Relaxed structures from a DFT study of the aqueous cleavage of the Ge-O bond of Ge(OH)3-OSiH3 (a cluster model of SiGe's oxide) by water; 3 further explicit waters

They can include metastable forms and fragments. Learned potentials proposed many of the starting structures.

The reactants' complex (1 Ge, 14 H, 8 O and 1 Si atoms, singlet), relaxed in B3LYP-D4 in a continuum of water:
24
pbc="F F F"
O -0.254 -0.774 1.921
Ge 1.238 -0.377 1.076
O 2.492 -0.57 2.312
O 1.635 -1.393 -0.309
O 1.169 1.325 0.529
Si 1.893 2.738 1.008
O -0.251 -1.291 -2.244
O -2.407 -0.084 0.425
O -2.41 -2.413 -1.042
O -0.928 1.273 -1.398
H -1.068 -0.511 1.415
H 3.386 -0.626 1.936
H 0.957 -1.355 -1.038
H 1.589 3.019 2.432
H 3.362 2.654 0.83
H 1.338 3.809 0.15
H -2.162 -3.147 -0.459
H -0.046 -1.657 -3.117
H -3.149 0.405 0.812
H -1.98 0.522 -0.239
H -2.53 -1.639 -0.442
H -0.671 0.444 -1.86
H -1.031 -1.8 -1.898
H -0.173 1.447 -0.801

The products' complex (1 Ge, 14 H, 8 O and 1 Si atoms, singlet), relaxed in B3LYP-D4 in a continuum of water:
24
pbc="F F F"
O 2.509 -0.951 3.001
Ge 1.233 -0.439 1.882
O 1.769 -0.724 0.223
O -0.136 -1.419 2.411
O 0.151 0.527 -1.628
Si 0.772 1.358 -2.925
O -1.291 -1.85 -1.555
O -2.275 -0.937 0.806
O 0.878 1.317 1.988
O -1.318 1.606 0.246
H 3.353 -0.498 2.844
H 1.196 -0.285 -0.453
H -0.95 -1.26 1.864
H 1.605 0.394 -3.677
H 1.603 2.499 -2.465
H -0.319 1.872 -3.79
H -0.716 -1.062 -1.685
H -0.676 -2.586 -1.41
H -2.018 -1.364 -0.053
H -3.16 -1.266 1.025
H 0.648 1.593 2.891
H -0.608 1.674 0.922
H -0.439 1.008 -0.961
H -1.809 0.792 0.501

An intermediate (1 Ge, 14 H, 8 O and 1 Si atoms, singlet), relaxed in B3LYP-D4 in a continuum of water:
24
pbc="F F F"
O -1.353 -2.664 -0.545
Ge -0.553 -1.063 -0.445
O -1.249 0.343 -1.33
O 0.596 -0.737 0.907
O 0.769 -1.398 -1.671
Si 2.397 -1.553 -1.606
O 1.893 1.719 0.802
O -2.136 -0.672 0.867
O -0.592 2.713 0.047
O -1.956 1.614 2.103
H -0.838 -3.239 -1.134
H -0.77 0.443 -2.17
H 0.152 -0.668 1.767
H 2.819 -2.595 -0.633
H 2.871 -1.948 -2.956
H 3.059 -0.274 -1.232
H -0.86 1.958 -0.524
H 1.512 0.811 0.831
H -2.098 0.209 1.372
H -2.272 -1.369 1.53
H 0.338 2.491 0.289
H -2.81 2.056 2.225
H 2.558 1.681 0.098
H -1.477 2.142 1.407

An intermediate (1 Ge, 14 H, 8 O and 1 Si atoms, singlet), relaxed in B3LYP-D4 in a continuum of water:
24
pbc="F F F"
O -2.61 0.864 1.443
Ge -1.107 0.411 0.54
O -0.027 -0.992 0.999
O -0.64 1.402 -0.944
O -0.064 1.559 1.605
Si 1.172 1.338 2.643
O 0.866 -0.059 -2.428
O 2.26 -1.009 -0.489
O -2.106 -0.771 -0.542
O -0.94 -1.826 -2.665
H -2.381 1.521 2.12
H -0.424 -1.825 0.697
H -0.131 2.174 -0.646
H 1.507 2.653 3.255
H 0.836 0.396 3.746
H 2.399 0.828 1.971
H 0.285 0.607 -1.903
H 1.518 -0.422 -1.722
H 2.914 -0.397 -0.116
H 1.504 -1.008 0.154
H -2.959 -0.385 -0.793
H -1.429 -1.495 -1.85
H -0.652 -2.727 -2.454
H 0.207 -0.836 -2.619

An intermediate (1 Ge, 14 H, 8 O and 1 Si atoms, singlet), relaxed in B3LYP-D4 in a continuum of water:
24
pbc="F F F"
O -1.7 -0.927 0.018
Ge -0.462 -0.695 -1.28
O -1.579 -0.892 -2.735
O 0.589 -2.068 -1.763
O 0.879 -0.613 0.275
Si 2.243 -1.568 0.508
O 0.068 1.004 -1.605
O -2.111 0.497 2.32
O 0.497 1.186 1.982
O 0.458 3.125 0.078
H -2.563 -1.101 -0.392
H -2.302 -0.246 -2.735
H 0.269 -2.473 -2.585
H 1.864 -2.983 0.694
H 3.188 -1.411 -0.617
H 2.861 -1.05 1.752
H 0.35 2.394 -0.579
H -0.354 1.322 -2.419
H -2.266 -0.131 3.042
H -2.01 -0.061 1.51
H -0.448 1.035 2.237
H 0.71 0.142 0.991
H 0.495 2 1.417
H 1.325 3.513 -0.113
